Relaxed structures: I4/mmm Ca4As2O(001) on F-43m GaP(110)

6 cells of Ca4As2O(001) on 6 of GaP(110), with [010] along [1-1-1]; the film is strained by +3.9% and −2.1% in the plane and −0.2% along its normal. The learned potential PET-MAD placed the film on the substrate, for up to three pairs of terminations. DFT then relaxed up to 6 Å on each side of the interface, with the rest of the substrate held and the rest of the film rigid, and the same atoms of each slab alone.

The strained slab of I4/mmm Ca4As2O(001) alone (36 As, 72 Ca and 18 O atoms), relaxed in r2SCAN+rVV10:
126
Lattice="7.6854 5.4344 0 -7.6854 10.8689 0 0 0 33.6" pbc="T T F"
Ca 1.867 4.403 6.634
Ca 5.713 7.125 6.635
Ca -0.692 8.027 6.634
Ca 3.144 10.743 6.634
Ca -3.261 11.649 6.633
Ca 0.59 14.366 6.635
As 1.226 1.224 7.031
As 5.069 3.945 7.033
As -1.335 4.848 7.032
As 2.506 7.567 7.033
As -3.899 8.473 7.032
As -0.052 11.188 7.032
Ca -0.051 3.038 9.122
O 1.868 4.399 9.076
Ca 3.789 5.758 9.12
Ca -2.615 6.662 9.119
O 5.711 7.117 9.078
O -0.693 8.023 9.078
Ca 1.227 9.38 9.123
Ca -1.976 9.833 9.15
Ca -5.178 10.287 9.124
O 3.148 10.739 9.079
O -3.257 11.645 9.076
Ca -1.333 13.002 9.119
O 0.588 14.363 9.079
Ca 3.151 2.59 9.153
Ca 6.987 5.303 9.151
Ca 0.585 6.211 9.153
Ca 4.428 8.928 9.151
Ca 1.867 12.552 9.154
As 1.228 1.231 11.237
As 5.071 3.948 11.237
As -1.334 4.854 11.237
As 2.509 7.571 11.237
As -3.896 8.477 11.237
As -0.053 11.194 11.237
Ca 1.867 4.4 11.769
Ca 5.71 7.118 11.769
Ca -0.694 8.023 11.769
Ca 3.148 10.741 11.769
Ca -3.256 11.646 11.769
Ca 0.587 14.364 11.769
Ca 1.227 1.231 14.18
Ca 5.069 3.948 14.18
Ca -1.335 4.854 14.18
Ca 2.508 7.571 14.18
Ca -3.897 8.477 14.18
Ca -0.054 11.194 14.18
As 1.866 4.401 14.714
As 5.709 7.118 14.714
As -0.696 8.024 14.714
As 3.147 10.741 14.714
As -3.257 11.646 14.714
As 0.585 14.364 14.714
O 1.227 1.232 16.805
Ca 3.149 2.59 16.808
Ca -0.055 3.042 16.807
O 5.07 3.949 16.805
O -1.335 4.855 16.805
Ca 6.991 5.307 16.808
Ca 3.788 5.76 16.807
Ca 0.587 6.212 16.808
Ca -2.616 6.665 16.807
O 2.508 7.572 16.805
O -3.897 8.477 16.805
Ca 4.43 8.93 16.808
Ca 1.226 9.383 16.807
Ca -1.975 9.835 16.808
Ca -5.178 10.288 16.807
O -0.054 11.195 16.805
Ca 1.868 12.553 16.808
Ca -1.335 13.006 16.807
As 1.868 4.401 18.901
As 5.711 7.118 18.901
As -0.694 8.024 18.901
As 3.149 10.741 18.901
As -3.255 11.647 18.901
As 0.587 14.364 18.901
Ca 1.227 1.23 19.433
Ca 5.07 3.948 19.433
Ca -1.335 4.853 19.433
Ca 2.508 7.57 19.433
Ca -3.897 8.476 19.433
Ca -0.054 11.193 19.433
Ca 1.867 4.401 21.844
Ca 5.71 7.118 21.844
Ca -0.695 8.024 21.844
Ca 3.148 10.741 21.844
Ca -3.256 11.647 21.844
Ca 0.586 14.364 21.844
As 1.226 1.23 22.378
As 5.069 3.948 22.378
As -1.336 4.853 22.378
As 2.507 7.571 22.378
As -3.898 8.476 22.378
As -0.055 11.194 22.378
Ca 3.145 2.588 24.453
Ca -0.055 3.04 24.479
O 1.866 4.4 24.515
Ca 6.988 5.305 24.453
Ca 3.788 5.758 24.479
Ca 0.583 6.211 24.453
Ca -2.616 6.663 24.479
O 5.709 7.117 24.515
O -0.695 8.023 24.515
Ca 4.426 8.928 24.453
Ca 1.226 9.381 24.479
Ca -1.979 9.834 24.453
Ca -5.178 10.286 24.479
O 3.147 10.74 24.515
O -3.257 11.646 24.515
Ca 1.864 12.551 24.453
Ca -1.335 13.004 24.479
O 0.585 14.363 24.515
As 1.225 1.225 26.57
As 5.068 3.942 26.57
As -1.337 4.848 26.57
As 2.506 7.565 26.57
As -3.899 8.471 26.57
As -0.056 11.188 26.57
Ca 1.869 4.405 26.967
Ca 5.712 7.122 26.967
Ca -0.693 8.028 26.967
Ca 3.15 10.745 26.967
Ca -3.255 11.651 26.967
Ca 0.588 14.368 26.967
